Relaxed structures from a DFT study of a vacancy of As next to interstitial H in InGaAs2 (P-4m2)

They can include metastable forms and reference structures, such as a clean host or a free molecule. Learned potentials proposed many of the starting structures, and made any amorphous part.

A periodic cell (As127Ga64HIn64, charge +2), relaxed in HSE06:
256
Lattice="-16.6389 0 11.8528 16.6389 0 11.8528 0 16.6389 -11.8528" pbc="T T T"
As -0.012 14.555 -10.262
Ga -2.072 14.552 -8.881
Ga 2.078 14.553 -8.889
As -2.084 16.633 -7.519
As 2.079 16.632 -7.519
In 0.001 8.325 -5.924
In -4.161 12.479 -5.914
In 0.003 12.479 -5.92
In 4.161 12.479 -5.921
In -8.331 16.635 -5.909
In -4.15 16.635 -5.909
In 0.002 16.633 -5.924
In 4.157 16.636 -5.918
As 8.301 14.562 -4.366
As 0 6.241 -4.334
As -4.154 10.403 -4.321
As 0.013 10.402 -4.325
As 4.182 10.406 -4.318
As -8.327 14.555 -4.32
As -4.154 14.555 -4.32
As 0.014 14.555 -4.325
As 4.183 14.552 -4.318
Ga 10.399 15.08 -3.282
Ga -2.075 6.241 -2.963
Ga 2.077 6.239 -2.963
Ga -6.24 10.406 -2.961
Ga -2.069 10.402 -2.959
Ga 2.094 10.402 -2.954
Ga -6.24 14.552 -2.961
Ga -2.068 14.555 -2.959
Ga 2.095 14.556 -2.954
Ga 6.246 10.38 -2.931
Ga 6.247 14.579 -2.931
As -2.074 8.319 -1.598
As 2.08 8.319 -1.595
As -6.241 12.479 -1.591
As -2.049 12.479 -1.589
As 2.154 12.479 -1.583
As 6.428 12.479 -1.582
As -6.24 16.627 -1.593
H 10.399 12.482 -0.545
In 0.011 0.003 0.008
In -4.151 4.163 -0.001
In 0.005 4.157 0.002
In 4.153 4.162 0.002
In -4.154 8.315 -0.01
In 0 8.319 0.001
In 4.146 8.316 0.008
In 8.282 8.298 0.01
In -8.335 12.479 -0.012
In -4.146 12.479 -0.012
In 0.045 12.479 -0.003
In 4.267 12.479 -0.004
In 8.484 12.48 0.105
In 12.309 12.479 0.103
As -4.16 2.09 1.604
As 0.003 2.079 1.6
As 4.156 2.08 1.592
As -8.324 6.241 1.592
As -4.157 6.241 1.592
As 0.003 6.238 1.593
As 4.155 6.239 1.6
As 8.319 6.23 1.603
As -12.487 10.401 1.593
As -8.328 10.397 1.581
As -4.153 10.397 1.581
As 0.006 10.401 1.593
As 4.17 10.403 1.591
As 8.346 10.366 1.616
As 12.452 10.367 1.616
As -12.487 14.556 1.593
As -8.328 14.561 1.581
As -4.152 14.561 1.581
As 0.006 14.556 1.593
As 4.17 14.555 1.591
As 8.346 14.592 1.617
As 12.452 14.591 1.617
Ga -6.24 6.224 2.947
Ga -6.24 10.378 2.923
Ga -6.24 14.58 2.923
Ga -6.24 2.077 2.971
Ga -2.073 2.075 2.967
Ga 2.083 2.077 2.969
Ga 6.235 2.091 2.954
Ga -2.076 6.228 2.955
Ga 2.075 6.241 2.969
Ga 6.232 6.244 2.966
Ga 10.399 6.242 2.97
Ga -14.561 10.404 2.964
Ga -10.401 10.401 2.954
Ga -2.08 10.401 2.954
Ga 2.08 10.404 2.964
Ga 6.23 10.405 2.972
Ga 10.399 10.371 3.015
Ga 14.567 10.405 2.972
Ga -10.401 14.557 2.954
Ga -2.08 14.556 2.953
Ga 2.08 14.553 2.964
Ga 6.23 14.553 2.972
Ga 10.399 14.588 3.016
As -6.24 4.157 4.33
As -2.075 4.155 4.329
As 2.08 4.159 4.331
As 6.234 4.164 4.329
As -10.42 8.317 4.317
As -6.24 8.312 4.311
As -2.061 8.317 4.317
As 2.08 8.326 4.333
As 6.242 8.324 4.333
As -14.558 12.479 4.336
As -10.402 12.479 4.334
As -6.24 12.479 4.267
As -2.079 12.479 4.333
As 2.077 12.479 4.337
As 6.242 12.479 4.338
As 10.398 12.479 4.341
As 14.555 12.479 4.338
As 2.08 16.632 4.334
As 6.242 16.633 4.334
As 10.399 8.301 4.365
In -8.325 4.141 5.915
In -4.156 4.141 5.915
In 0.003 4.155 5.925
In 4.156 4.163 5.925
In 8.314 4.178 5.915
In 12.483 4.178 5.915
In -12.482 8.322 5.935
In -8.332 8.273 5.88
In -4.148 8.273 5.88
In 0.002 8.322 5.935
In 4.157 8.325 5.929
In 8.308 8.323 5.944
In 12.489 8.323 5.944
In -8.283 12.479 5.868
In -4.198 12.479 5.868
In -0.003 12.479 5.932
In 4.155 12.479 5.932
In 8.319 12.479 5.939
In 0.001 16.635 5.935
In 4.157 16.633 5.929
As -12.481 2.077 7.519
As -8.325 2.079 7.528
As -4.156 2.079 7.528
As 0.001 2.077 7.519
As 4.156 2.081 7.518
As 8.315 2.095 7.512
As 12.483 2.095 7.512
As -12.484 6.237 7.518
As -8.324 6.224 7.512
As -4.156 6.224 7.512
As 0.004 6.237 7.518
As 4.159 6.241 7.519
As 8.314 6.24 7.527
As 12.483 6.24 7.527
As -8.339 10.396 7.487
As -4.142 10.396 7.486
As -0.024 10.406 7.535
As 4.145 10.402 7.528
As 8.312 10.403 7.532
As -4.142 14.562 7.486
As -0.025 14.552 7.535
As 4.144 14.555 7.528
Ga -6.24 9.881 8.57
Ga -14.558 2.08 8.89
Ga -10.406 2.077 8.89
Ga -6.24 2.052 8.884
Ga -2.074 2.077 8.89
Ga 2.077 2.08 8.89
Ga 6.232 2.098 8.88
Ga 14.566 2.097 8.88
Ga 10.399 2.18 8.862
Ga -6.24 6.14 8.862
Ga -10.408 6.221 8.88
Ga -2.073 6.222 8.88
Ga 2.082 6.239 8.89
Ga 6.233 6.242 8.89
Ga 10.399 6.267 8.884
Ga -2.088 10.38 8.922
Ga 2.064 10.402 8.899
Ga 6.227 10.402 8.894
Ga -2.089 14.577 8.922
Ga 2.063 14.556 8.899
Ga 6.226 14.555 8.894
As -10.407 -0.001 10.255
As -2.073 -0.001 10.255
As 2.081 0 10.258
As 6.229 0.019 10.259
As 10.399 0.123 10.296
As -6.24 4.115 10.268
As -14.56 4.159 10.256
As -10.406 4.157 10.259
As -2.074 4.157 10.259
As 2.08 4.159 10.256
As 6.233 4.162 10.259
As 10.399 4.205 10.269
As 14.564 4.162 10.259
As -6.24 8.198 10.295
As -10.41 8.301 10.259
As -2.071 8.301 10.258
As 2.078 8.319 10.258
As 6.232 8.32 10.255
As 10.398 8.331 10.26
As -2.271 12.479 10.272
As 2.004 12.479 10.27
As 6.207 12.479 10.264
In -8.327 0.004 11.842
In -4.154 0.004 11.842
In 8.312 8.315 11.843
In -0.109 12.479 11.849
In 4.112 12.479 11.85
In -12.481 -0.001 11.853
In 0.001 0 11.854
In 4.147 0.003 11.862
In 8.282 0.022 11.864
In 12.516 0.021 11.864
In -8.329 4.156 11.851
In -4.151 4.156 11.851
In 0.005 4.162 11.855
In 4.154 4.157 11.855
In 8.31 4.164 11.852
In -4.123 8.298 11.863
In 0.011 8.316 11.861
In 4.158 8.319 11.854
As -8.324 2.079 13.444
As -4.157 2.079 13.444
As 0.003 2.08 13.445
As 4.156 6.239 13.446
As -0.012 10.403 13.444
As 4.156 2.08 13.453
As 8.319 2.09 13.457
As -4.16 6.23 13.456
As 0.003 6.239 13.452
Ga -6.24 2.096 14.799
Ga -2.076 2.091 14.807
Ga 2.075 2.077 14.821
Ga 6.232 2.075 14.82
Ga -2.074 6.244 14.819
Ga 2.083 6.241 14.821
Ga 6.235 6.228 14.807
As -10.42 0.002 16.17
As -6.24 0.008 16.162
As -2.061 0.002 16.169
As 10.399 0.018 16.219
As -6.24 4.162 16.182
As -2.075 4.164 16.181
As 2.079 4.159 16.183
As 6.233 4.155 16.182
As -2.084 8.325 16.186
As 2.079 8.326 16.186
In -8.332 0.047 17.732
In -4.149 0.047 17.732
In 0.003 4.163 17.778
In 4.155 4.156 17.778
As 0.003 2.081 19.371
As -2.071 0.018 22.111
As 2.078 0 22.11

A periodic cell (As127Ga64HIn64), relaxed in HSE06:
256
Lattice="-16.6389 0 11.8528 16.6389 0 11.8528 0 16.6389 -11.8528" pbc="T T T"
As 0.001 14.559 -10.263
Ga -2.08 14.628 -8.903
As -2.08 12.579 -7.464
As 2.086 16.633 -7.522
In -4.193 12.467 -5.88
In 0.033 12.466 -5.879
In 4.157 12.472 -5.918
In -4.17 16.633 -5.926
In 0.01 16.633 -5.926
In 4.169 16.628 -5.926
As -0.044 6.277 -4.364
As -4.144 10.392 -4.302
As -0.017 10.392 -4.302
As 4.135 10.386 -4.335
As -8.323 14.552 -4.325
As -4.16 14.565 -4.318
As -0.001 14.566 -4.318
As 4.162 14.552 -4.325
As 8.317 14.559 -4.332
Ga 2.043 6.258 -2.991
Ga -6.23 10.399 -2.955
Ga 2.069 10.399 -2.955
Ga -10.404 14.553 -2.954
Ga -6.245 14.555 -2.953
Ga 2.084 14.555 -2.953
Ga 6.243 14.553 -2.954
Ga 10.398 14.565 -2.967
Ga -2.08 10.457 -2.925
Ga -2.08 14.561 -2.945
As -2.08 8.322 -1.605
As 2.072 8.319 -1.592
As -6.242 12.478 -1.582
As 2.081 12.478 -1.582
As 6.243 12.466 -1.589
As -6.246 16.637 -1.597
As 2.086 16.637 -1.597
As -2.08 12.509 -1.545
In -4.166 4.161 0.011
In 0.006 4.161 0.011
In 4.153 4.171 -0.006
In -8.315 8.316 0.001
In -4.148 8.318 -0.002
In -0.013 8.318 -0.003
In 4.154 8.316 0.001
In 8.323 8.313 0.007
In -12.484 12.462 0.017
In -8.325 12.475 0.009
In -4.172 12.479 0.024
In 0.012 12.479 0.024
In 4.164 12.475 0.009
In 8.323 12.462 0.017
In -4.165 16.625 -0.003
In 0.005 16.625 -0.003
As -4.165 2.077 1.601
As 0.004 2.077 1.601
As 4.16 2.085 1.59
As -8.341 6.243 1.605
As -4.167 6.243 1.603
As 0.007 6.243 1.603
As 4.18 6.243 1.605
As 8.362 6.252 1.621
As -12.524 10.382 1.621
As -8.342 10.392 1.605
As -4.168 10.39 1.606
As 0.008 10.39 1.606
As 4.182 10.392 1.605
As 8.363 10.382 1.621
As 12.468 10.378 1.565
As -12.479 14.555 1.594
As -8.322 14.56 1.598
As -4.165 14.559 1.609
As 0.005 14.559 1.609
As 4.162 14.56 1.598
As 8.319 14.555 1.594
As 12.477 14.559 1.59
Ga 14.559 10.854 2.693
Ga -2.08 2.097 2.96
Ga 2.086 2.077 2.964
Ga 6.242 2.085 2.961
Ga -6.255 6.242 2.965
Ga -2.08 6.242 2.963
Ga 2.094 6.242 2.965
Ga 6.271 6.249 2.97
Ga -14.594 10.368 3.027
Ga -10.43 10.386 2.974
Ga -6.256 10.394 2.967
Ga -2.08 10.392 2.966
Ga 2.095 10.394 2.967
Ga 6.27 10.386 2.974
Ga 10.433 10.367 3.027
Ga -2.08 14.544 2.969
Ga -14.556 14.556 2.963
Ga -10.4 14.557 2.966
Ga -6.245 14.566 2.971
Ga 2.085 14.566 2.971
Ga 6.239 14.557 2.966
Ga 10.395 14.556 2.963
As -2.08 0.031 4.342
As -6.251 4.158 4.329
As -2.08 4.166 4.334
As 2.09 4.158 4.329
As 6.253 4.163 4.332
As -6.285 8.318 4.34
As -2.08 8.317 4.337
As 2.125 8.318 4.34
As -14.566 12.48 4.337
As -10.409 12.475 4.332
As -6.249 12.48 4.331
As -2.08 12.468 4.335
As 2.088 12.48 4.331
As 6.248 12.475 4.332
As 10.406 12.479 4.337
As -2.08 16.613 4.336
As 10.392 16.633 4.331
As -10.519 8.318 4.356
As 6.359 8.318 4.356
As 10.73 8.314 4.404
In 8.318 0.007 5.931
In -8.332 4.159 5.923
In -4.169 4.154 5.919
In 0.008 4.154 5.919
In 4.172 4.159 5.923
In 8.339 4.164 5.922
In -12.682 8.316 5.905
In -8.395 8.318 5.917
In -4.181 8.317 5.914
In 0.021 8.317 5.914
In 4.235 8.318 5.917
In 8.522 8.316 5.905
In 13.064 8.373 5.918
In 16.053 8.373 5.918
In -8.327 12.478 5.926
In -4.166 12.482 5.92
In 0.006 12.482 5.92
In 4.167 12.478 5.926
In 8.321 12.472 5.934
In 8.31 16.628 5.926
As -12.484 2.088 7.525
As -8.333 2.074 7.512
As -4.168 2.075 7.513
As 0.007 2.075 7.513
As 4.173 2.074 7.512
As 8.323 2.088 7.525
As 12.483 2.089 7.524
As -12.509 6.247 7.513
As -8.337 6.242 7.516
As -4.17 6.237 7.509
As 0.009 6.237 7.509
As 4.177 6.242 7.516
As 8.348 6.247 7.513
As 12.522 6.277 7.488
As -8.333 10.395 7.518
As -4.168 10.398 7.51
As 0.007 10.398 7.51
As 4.172 10.395 7.518
As 8.343 10.386 7.517
As -4.163 14.562 7.517
As 0.002 14.562 7.517
As 4.161 14.559 7.521
Ga -14.565 2.09 8.891
Ga -10.404 2.086 8.894
Ga -6.255 2.068 8.873
Ga -2.08 2.068 8.871
Ga 2.094 2.068 8.873
Ga 6.243 2.086 8.894
Ga 10.404 2.09 8.891
Ga 14.559 2.083 8.896
Ga -10.418 6.247 8.882
Ga -6.25 6.239 8.879
Ga -2.08 6.222 8.861
Ga 2.089 6.239 8.879
Ga 6.257 6.247 8.882
Ga 14.559 6.204 8.899
Ga 10.435 6.258 8.862
Ga -10.413 10.389 8.884
Ga -6.245 10.389 8.88
Ga -2.08 10.399 8.863
Ga 2.085 10.389 8.88
Ga 6.252 10.389 8.884
Ga -2.08 14.567 8.878
Ga 2.08 14.565 8.886
As -6.263 4.148 10.229
As -2.08 4.143 10.228
As 2.102 4.148 10.229
As -14.571 4.177 10.249
As 10.41 4.177 10.249
As -2.08 8.312 10.216
As -6.254 12.474 10.248
As -2.08 12.477 10.238
As 2.093 12.474 10.248
As -10.401 0 10.259
As -2.08 0.004 10.26
As 6.24 0 10.259
As 10.397 0.004 10.256
As 14.559 4.146 10.286
As -10.4 4.171 10.261
As 6.239 4.171 10.261
As -10.4 8.318 10.264
As -6.24 8.318 10.257
As 2.08 8.318 10.257
As 6.24 8.318 10.264
As 10.406 8.319 10.261
As 6.236 12.466 10.264
As -2.08 16.636 10.258
In -16.637 0.006 11.847
In 12.476 0.006 11.847
In -4.176 4.11 11.799
In 0.016 4.11 11.799
In 8.326 4.171 11.847
In -4.136 8.265 11.824
In -0.025 8.265 11.823
In -4.166 12.498 11.82
In 0.005 12.498 11.82
In -12.479 0 11.854
In -8.322 0.003 11.856
In 4.162 0.003 11.856
In 8.319 0 11.854
In -8.314 4.176 11.863
In 4.153 4.176 11.863
In 4.156 8.313 11.86
As -8.318 2.086 13.447
As -4.162 2.063 13.437
As 0.001 2.063 13.437
As 4.157 2.086 13.447
As 8.318 2.085 13.443
As -4.16 6.173 13.382
As -0.001 6.173 13.382
As 0.011 10.378 13.418
As 4.117 6.252 13.474
Ga -2.08 6.103 14.719
Ga -2.08 2.033 14.806
Ga -6.235 2.088 14.814
Ga 2.074 2.088 14.814
Ga 6.237 2.085 14.814
Ga 10.392 2.077 14.817
Ga 6.207 6.249 14.823
Ga -6.171 6.263 14.831
Ga 2.01 6.263 14.831
H -2.08 7.395 15.603
As -10.396 0.001 16.181
As -6.243 0.009 16.188
As 2.082 0.009 16.188
As 6.236 0.001 16.181
As -2.08 4.091 16.156
As -6.219 4.167 16.182
As 2.058 4.167 16.182
As 6.225 4.163 16.185
As 1.749 8.314 16.257
In -4.161 0.01 17.781
In 0.001 0.01 17.781
In 4.16 0.007 17.784
In -4.138 4.172 17.779
In -0.023 4.172 17.779
In 4.139 4.164 17.775
As -0.005 2.089 19.377
As 2.082 0.004 22.109

A periodic cell (As127Ga64HIn64, charge +2), relaxed in DD-r2SCAN (8% exact exchange):
256
Lattice="-16.5781 0 11.8196 16.5781 0 11.8196 0 16.5781 -11.8196" pbc="T T T"
As -0.01 14.502 -10.228
Ga -2.065 14.498 -8.857
Ga 2.072 14.501 -8.862
As -2.077 16.572 -7.503
As 2.071 16.571 -7.5
In 0 8.296 -5.906
In -4.146 12.434 -5.898
In 0.002 12.434 -5.903
In 4.145 12.434 -5.901
In -8.299 16.574 -5.893
In -4.136 16.574 -5.893
In 0 16.572 -5.906
In 4.141 16.575 -5.899
As 0 6.22 -4.317
As -4.139 10.365 -4.304
As 0.013 10.365 -4.308
As 4.166 10.368 -4.3
As -8.296 14.502 -4.304
As -4.139 14.502 -4.304
As 0.013 14.503 -4.308
As 4.166 14.499 -4.3
As 8.274 14.507 -4.342
Ga 10.361 15.014 -3.259
Ga -2.067 6.22 -2.953
Ga 2.069 6.217 -2.953
Ga -6.217 10.368 -2.951
Ga -6.217 14.499 -2.951
Ga 6.223 10.341 -2.922
Ga -2.062 10.365 -2.949
Ga 2.086 10.364 -2.943
Ga -2.062 14.502 -2.949
Ga 2.086 14.503 -2.943
Ga 6.223 14.526 -2.922
As -2.067 8.29 -1.595
As 2.071 8.289 -1.592
As -6.217 12.434 -1.589
As -2.042 12.434 -1.587
As 2.145 12.434 -1.58
As 6.402 12.434 -1.582
As -6.217 16.566 -1.59
H 10.36 12.434 -0.562
In 0.013 0.004 0.01
In -4.136 4.149 0.001
In 0.005 4.143 0.004
In 4.138 4.146 0.004
In -4.139 8.286 -0.007
In -0.001 8.29 0.003
In 4.131 8.285 0.01
In 8.251 8.268 0.013
In -8.304 12.434 -0.01
In -4.131 12.434 -0.01
In 0.045 12.434 -0.001
In 4.25 12.434 -0.002
In 8.459 12.434 0.09
In 12.262 12.434 0.089
As -4.145 2.083 1.605
As 0.004 2.073 1.601
As 4.142 2.072 1.595
As -8.293 6.219 1.593
As -4.142 6.219 1.593
As 0.002 6.217 1.595
As 4.14 6.216 1.601
As 8.288 6.206 1.605
As 8.315 10.334 1.612
As 12.406 10.334 1.611
As -12.439 10.364 1.595
As -8.297 10.36 1.584
As -4.138 10.36 1.584
As 0.005 10.364 1.595
As 4.154 10.365 1.592
As -12.439 14.503 1.595
As -8.297 14.507 1.584
As -4.138 14.507 1.584
As 0.005 14.503 1.595
As 4.154 14.502 1.592
As 8.315 14.534 1.612
As 12.407 14.534 1.612
Ga 6.213 2.082 2.95
Ga -6.217 6.203 2.942
Ga -2.07 6.207 2.95
Ga -6.217 10.341 2.919
Ga -10.362 10.364 2.949
Ga -2.073 10.364 2.949
Ga -10.362 14.503 2.949
Ga -6.217 14.526 2.919
Ga -2.073 14.503 2.949
Ga -6.217 2.07 2.964
Ga -2.066 2.068 2.96
Ga 2.076 2.07 2.962
Ga 2.067 6.219 2.962
Ga 6.209 6.221 2.96
Ga 10.361 6.219 2.964
Ga 10.361 10.334 3.003
Ga -14.506 10.367 2.957
Ga 2.072 10.367 2.957
Ga 6.208 10.369 2.962
Ga 14.513 10.369 2.962
Ga 2.072 14.501 2.957
Ga 6.208 14.498 2.962
Ga 10.361 14.533 3.003
As -6.217 4.143 4.316
As -2.067 4.141 4.315
As 2.072 4.145 4.317
As 6.211 4.149 4.315
As -10.381 8.288 4.306
As -6.217 8.282 4.299
As -2.054 8.288 4.306
As 2.073 8.296 4.319
As 6.22 8.296 4.317
As 10.361 8.272 4.348
As -14.505 12.434 4.322
As -10.363 12.434 4.322
As -6.217 12.434 4.257
As -2.072 12.434 4.322
As 2.07 12.434 4.322
As 6.22 12.434 4.322
As 10.361 12.434 4.324
As 14.501 12.434 4.322
As 2.072 16.571 4.319
As 6.22 16.572 4.317
In 8.277 0.046 5.869
In -8.294 4.126 5.901
In -4.141 4.126 5.901
In 0.003 4.141 5.911
In 4.14 4.148 5.911
In 8.284 4.163 5.901
In 12.437 4.163 5.901
In -8.301 8.244 5.869
In -4.134 8.244 5.869
In -12.437 8.292 5.921
In 0.003 8.292 5.92
In 4.143 8.295 5.913
In 8.279 8.293 5.927
In 12.442 8.293 5.927
In -8.253 12.434 5.857
In -4.182 12.434 5.857
In -0.002 12.434 5.918
In 4.141 12.434 5.916
In 8.289 12.434 5.922
In 0.003 16.575 5.92
In 4.143 16.572 5.913
As -12.434 2.07 7.503
As -8.294 2.07 7.511
As -4.141 2.07 7.511
As 0 2.07 7.503
As 4.139 2.074 7.503
As 8.284 2.088 7.498
As 12.437 2.088 7.498
As -12.439 6.215 7.503
As -8.294 6.201 7.498
As -4.141 6.201 7.498
As 0.004 6.215 7.503
As 4.144 6.22 7.503
As 8.284 6.219 7.511
As 12.437 6.219 7.511
As -8.304 10.36 7.477
As -4.13 10.36 7.477
As -0.023 10.368 7.52
As 4.13 10.365 7.512
As 8.283 10.365 7.515
As -4.13 14.507 7.477
As -0.023 14.499 7.52
As 4.13 14.502 7.512
Ga -6.217 9.853 8.56
Ga 10.361 2.171 8.84
Ga -6.217 6.118 8.84
Ga -6.217 2.044 8.861
Ga -14.503 2.073 8.867
Ga -10.367 2.069 8.867
Ga -2.068 2.069 8.867
Ga 2.069 2.072 8.867
Ga 6.208 2.091 8.858
Ga 14.513 2.091 8.858
Ga -10.37 6.199 8.858
Ga -2.065 6.199 8.858
Ga 2.075 6.217 8.867
Ga 6.211 6.22 8.867
Ga 10.361 6.245 8.86
Ga -2.079 10.341 8.898
Ga 2.058 10.364 8.876
Ga 6.205 10.365 8.87
Ga -2.079 14.526 8.898
Ga 2.058 14.503 8.876
Ga 6.205 14.502 8.87
As -10.368 -0.001 10.224
As -2.067 -0.001 10.224
As 2.071 0 10.227
As 6.206 0.019 10.228
As -14.506 4.145 10.225
As -10.368 4.141 10.228
As -6.217 4.099 10.238
As -2.067 4.141 10.228
As 2.072 4.145 10.225
As 6.21 4.148 10.228
As 14.511 4.148 10.228
As 10.361 4.19 10.238
As -10.372 8.27 10.228
As -2.062 8.27 10.228
As 2.072 8.289 10.227
As 6.21 8.29 10.225
As 10.361 8.302 10.229
As -2.259 12.434 10.238
As 1.998 12.434 10.239
As 6.185 12.434 10.233
As 10.361 0.12 10.266
As -6.217 8.17 10.266
In -12.434 0 11.823
In -8.296 0.003 11.812
In -4.139 0.003 11.812
In -0.001 0 11.823
In 4.131 0.004 11.83
In 8.251 0.022 11.833
In 12.471 0.022 11.833
In -8.299 4.14 11.821
In -4.136 4.14 11.821
In 0.005 4.146 11.824
In 4.138 4.143 11.824
In 8.279 4.149 11.821
In -4.108 8.268 11.833
In 0.013 8.285 11.829
In 4.144 8.29 11.823
In 8.282 8.286 11.812
In -0.107 12.434 11.818
In 4.098 12.434 11.819
As -8.293 2.07 13.413
As -4.142 2.07 13.413
As 0.002 2.072 13.414
As 4.14 2.073 13.42
As 8.288 2.083 13.424
As -4.145 6.206 13.424
As 0.003 6.216 13.42
As 4.142 6.217 13.414
As -0.01 10.365 13.411
Ga -6.217 2.086 14.761
Ga -2.07 2.082 14.769
Ga 2.068 2.07 14.782
Ga 6.209 2.068 14.779
Ga -2.066 6.221 14.779
Ga 2.076 6.219 14.782
Ga 6.213 6.207 14.769
As -10.381 0.001 16.125
As -6.217 0.007 16.118
As -2.054 0.001 16.125
As -6.217 4.146 16.135
As -2.067 4.149 16.135
As 2.072 4.145 16.136
As 6.211 4.141 16.135
As -2.077 8.296 16.136
As 2.071 8.296 16.139
As 10.361 0.017 16.167
In -4.134 0.046 17.688
In 0.003 4.149 17.73
In 4.14 4.141 17.73
As 0.004 2.074 19.323
As -2.062 0.019 22.048
As 2.072 0 22.047
